Relaxed structures: P42/mnm MoO2(101) on R-3m Al4C3(0001)

2 cells of MoO2(101) on 6 of Al4C3(0001), with [10-1] along [10-10]; the film is strained by +2.9% and +1.7% in the plane and −1.6% along its normal. The learned potential PET-MAD placed the film on the substrate, for up to three pairs of terminations. DFT then relaxed up to 6 Å on each side of the interface, with the rest of the substrate held and the rest of the film rigid, and the same atoms of each slab alone.

The interface (72 Al, 54 C, 20 Mo and 40 O atoms), relaxed in r2SCAN+rVV10:
186
Lattice="0 5.7685 0 -9.9913 0 0 0 0 50.4" pbc="T T F"
Al -6.662 1.918 7.599
Al -3.332 1.918 7.599
Al -0.002 1.918 7.599
Al -8.328 4.802 7.599
Al -4.997 4.802 7.599
Al -1.667 4.802 7.599
C -8.328 2.879 7.835
C -4.997 2.879 7.835
C -1.667 2.879 7.835
C -6.663 5.763 7.835
C -3.332 5.763 7.835
C -0.002 5.763 7.835
Al -8.324 2.881 9.777
Al -4.994 2.881 9.777
Al -1.663 2.881 9.777
Al -9.989 5.765 9.777
Al -6.659 5.765 9.777
Al -3.328 5.765 9.777
C -6.661 1.919 10.784
C -3.33 1.919 10.784
C 0 1.919 10.784
C -8.326 4.804 10.784
C -4.996 4.804 10.784
C -1.665 4.804 10.784
Al -8.325 0.957 11.765
Al -4.994 0.957 11.765
Al -1.664 0.957 11.765
Al -9.99 3.841 11.765
Al -6.66 3.841 11.765
Al -3.329 3.841 11.765
C -8.326 0.961 13.675
C -4.996 0.961 13.675
C -1.665 0.961 13.675
C -6.661 3.846 13.675
C -3.33 3.846 13.675
C 0 3.846 13.675
Al -6.661 1.923 14.012
Al -3.33 1.923 14.012
Al 0 1.923 14.012
Al -8.326 4.807 14.012
Al -4.996 4.807 14.012
Al -1.665 4.807 14.012
Al -8.326 0.961 15.83
Al -4.996 0.961 15.83
Al -1.665 0.961 15.83
Al -6.661 3.846 15.83
Al -3.33 3.846 15.83
Al 0 3.846 15.83
C -6.661 1.923 16.167
C -3.33 1.923 16.167
C 0 1.923 16.167
C -8.326 4.807 16.167
C -4.996 4.807 16.167
C -1.665 4.807 16.167
Al -6.661 1.923 18.08
Al -3.33 1.923 18.08
Al 0 1.923 18.08
Al -8.326 4.807 18.08
Al -4.996 4.807 18.08
Al -1.665 4.807 18.08
C -8.326 0.961 19.071
C -4.996 0.961 19.071
C -1.665 0.961 19.071
C -6.661 3.846 19.071
C -3.33 3.846 19.071
C 0 3.846 19.071
Al -6.661 0 20.062
Al -3.33 0 20.062
Al 0 0 20.062
Al -8.326 2.884 20.062
Al -4.996 2.884 20.062
Al -1.665 2.884 20.062
C -6.661 0 21.974
C -3.33 0 21.974
C 0 0 21.974
C -8.326 2.884 21.974
C -4.996 2.884 21.974
C -1.665 2.884 21.974
Al -8.326 0.961 22.311
Al -4.996 0.961 22.311
Al -1.665 0.961 22.311
Al -6.661 3.846 22.311
Al -3.33 3.846 22.311
Al 0 3.846 22.311
Al -6.661 0 24.13
Al -3.33 0 24.13
Al 0 0 24.13
Al -8.326 2.884 24.13
Al -4.996 2.884 24.13
Al -1.665 2.884 24.13
C -8.326 0.961 24.467
C -4.996 0.961 24.467
C -1.665 0.961 24.467
C -6.661 3.846 24.467
C -3.33 3.846 24.467
C 0 3.846 24.467
Al -8.352 0.92 26.377
Al -4.938 0.997 26.355
Al -1.693 0.964 26.412
Al -9.964 3.849 26.412
Al -3.304 3.803 26.377
Al -6.719 3.882 26.355
C -4.969 2.871 27.302
C -6.687 5.756 27.301
C -3.305 0.018 27.358
C -8.351 2.902 27.357
C -1.675 2.865 27.465
C -9.983 5.748 27.465
Al -6.666 1.927 28.212
Al -4.991 4.811 28.211
Al -9.96 1.895 28.425
Al -1.697 4.779 28.427
Al -3.396 1.952 28.487
Al -8.261 4.836 28.485
C -6.673 1.963 30.052
C -4.985 4.848 30.051
C -9.922 1.865 30.378
C -1.735 4.75 30.382
C -3.443 1.946 30.52
Al -8.245 2.871 30.539
C -8.214 4.831 30.516
Al -3.414 5.754 30.541
Al -6.486 0.157 30.558
Al -5.173 3.042 30.559
Al -1.651 2.797 30.761
Al -0.012 5.683 30.759
O -5.865 0.304 32.422
O -5.784 3.187 32.42
O -0.551 0.156 32.512
O -1.109 3.04 32.512
Mo -9.589 1.809 32.837
Mo -2.062 4.695 32.831
Mo -4.584 1.684 32.857
Mo -7.062 4.571 32.862
O -8.139 0.894 33.534
O -3.508 3.782 33.537
O -3.045 0.815 33.554
O -8.603 3.698 33.551
O -5.54 1.868 34.63
O -6.105 4.753 34.631
O -0.533 1.893 34.681
O -1.122 4.778 34.681
Mo -4.587 3.635 35.349
Mo -7.059 0.752 35.351
Mo -2.038 0.752 35.357
Mo -9.611 3.638 35.354
O -8.137 2.372 35.875
O -3.138 2.369 35.862
O -8.509 5.253 35.862
O -3.508 5.255 35.876
O -6.001 0.302 36.968
O -0.993 0.309 36.988
O -5.646 3.186 36.968
O -0.662 3.193 36.987
Mo -7.072 1.931 37.509
Mo -2.076 1.931 37.509
Mo -9.57 4.811 37.508
Mo -4.574 4.811 37.508
O -8.572 0.74 38.206
O -3.576 0.74 38.206
O -8.069 3.628 38.205
O -3.074 3.628 38.205
O -6.056 1.937 39.275
O -1.06 1.937 39.275
O -5.59 4.82 39.274
O -0.594 4.82 39.274
Mo -9.638 0.759 39.99
Mo -4.642 0.759 39.99
Mo -7.003 3.643 39.987
Mo -2.008 3.643 39.987
O -8.475 2.359 40.518
O -3.479 2.359 40.518
O -8.167 5.244 40.521
O -3.171 5.244 40.521
O -5.688 0.396 41.693
O -0.692 0.396 41.693
O -5.958 3.283 41.692
O -0.963 3.283 41.692
Mo -9.394 1.943 42.129
Mo -4.398 1.943 42.129
Mo -7.244 4.827 42.129
Mo -2.249 4.827 42.129
O -8.221 0.677 42.824
O -3.225 0.677 42.824
O -8.42 3.557 42.826
O -3.424 3.557 42.826

The strained slab of P42/mnm MoO2(101) alone (20 Mo and 40 O atoms), relaxed in r2SCAN+rVV10:
60
Lattice="0 5.7685 0 -9.9913 0 0 0 0 24" pbc="T T F"
O -5.808 0.285 6.817
O -0.811 0.284 6.817
O -5.848 3.168 6.816
O -0.851 3.168 6.816
Mo -9.717 1.682 7.352
Mo -4.722 1.682 7.352
Mo -6.931 4.566 7.352
Mo -1.935 4.566 7.352
O -8.169 0.774 7.925
O -3.174 0.774 7.925
O -8.479 3.657 7.925
O -3.483 3.657 7.925
O -5.61 1.887 9.053
O -0.614 1.887 9.053
O -6.046 4.771 9.054
O -1.05 4.771 9.054
Mo -7.091 0.696 9.783
Mo -2.095 0.696 9.783
Mo -9.559 3.579 9.781
Mo -4.564 3.579 9.781
O -8.164 2.316 10.298
O -3.168 2.316 10.298
O -8.486 5.199 10.298
O -3.49 5.199 10.298
O -5.992 0.268 11.38
O -0.997 0.268 11.38
O -5.662 3.152 11.379
O -0.667 3.152 11.379
Mo -7.076 1.882 11.931
Mo -2.08 1.882 11.931
Mo -9.574 4.762 11.931
Mo -4.578 4.762 11.931
O -8.576 0.691 12.628
O -3.58 0.691 12.628
O -8.073 3.579 12.627
O -3.077 3.579 12.627
O -6.059 1.887 13.697
O -1.064 1.887 13.697
O -5.594 4.77 13.696
O -0.598 4.77 13.696
Mo -9.642 0.71 14.412
Mo -4.646 0.71 14.412
Mo -7.007 3.594 14.409
Mo -2.011 3.594 14.409
O -8.479 2.309 14.94
O -3.483 2.309 14.94
O -8.171 5.194 14.943
O -3.175 5.194 14.943
O -5.692 0.347 16.115
O -0.696 0.347 16.115
O -5.962 3.233 16.114
O -0.966 3.233 16.114
Mo -9.397 1.894 16.551
Mo -4.402 1.894 16.551
Mo -7.248 4.777 16.551
Mo -2.252 4.777 16.551
O -8.225 0.628 17.246
O -3.229 0.628 17.246
O -8.423 3.508 17.248
O -3.428 3.508 17.248
